Relaxed crystal structures

Zn3BeSe4 (P-43m), relaxed in r2SCAN:
{"group": "P-43m", "cell": {"a": 5.54}, "sites": [["Zn", "3c", 0, 0.5, 0.5], ["Be", "1a", 0, 0, 0], ["Se", "4e", 0.2367, 0.2367, 0.2367]]}

MgHg3Te4 (P-43m), relaxed in r2SCAN:
{"group": "P-43m", "cell": {"a": 6.546}, "sites": [["Mg", "1a", 0, 0, 0], ["Hg", "3c", 0, 0.5, 0.5], ["Te", "4e", 0.2472, 0.2472, 0.2472]]}

Zn3BeTe4 (P-43m), relaxed in r2SCAN:
{"group": "P-43m", "cell": {"a": 6.001}, "sites": [["Zn", "3c", 0, 0.5, 0.5], ["Be", "1a", 0, 0, 0], ["Te", "4e", 0.2393, 0.2393, 0.2393]]}

MgZn3Se4 (P-43m), relaxed in r2SCAN:
{"group": "P-43m", "cell": {"a": 5.738}, "sites": [["Zn", "3c", 0, 0.5, 0.5], ["Mg", "1a", 0, 0, 0], ["Se", "4e", 0.2562, 0.2562, 0.2562]]}

Hg3BeSe4 (P-43m), relaxed in r2SCAN:
{"group": "P-43m", "cell": {"a": 5.915}, "sites": [["Hg", "3c", 0, 0.5, 0.5], ["Be", "1a", 0, 0, 0], ["Se", "4e", 0.2216, 0.2216, 0.2216]]}

MgHg3Se4 (P-43m), relaxed in r2SCAN:
{"group": "P-43m", "cell": {"a": 6.122}, "sites": [["Mg", "1a", 0, 0, 0], ["Hg", "3c", 0, 0.5, 0.5], ["Se", "4e", 0.2435, 0.2435, 0.2435]]}

Hg3BeTe4 (P-43m), relaxed in r2SCAN:
{"group": "P-43m", "cell": {"a": 6.335}, "sites": [["Hg", "3c", 0, 0.5, 0.5], ["Be", "1a", 0, 0, 0], ["Te", "4e", 0.2269, 0.2269, 0.2269]]}

Cd3BeTe4 (P-43m), relaxed in r2SCAN:
{"group": "P-43m", "cell": {"a": 6.329}, "sites": [["Cd", "3c", 0, 0.5, 0.5], ["Be", "1a", 0, 0, 0], ["Te", "4e", 0.2278, 0.2278, 0.2278]]}

MgZn3Te4 (P-43m), relaxed in r2SCAN:
{"group": "P-43m", "cell": {"a": 6.205}, "sites": [["Zn", "3c", 0, 0.5, 0.5], ["Mg", "1a", 0, 0, 0], ["Te", "4e", 0.2571, 0.2571, 0.2571]]}
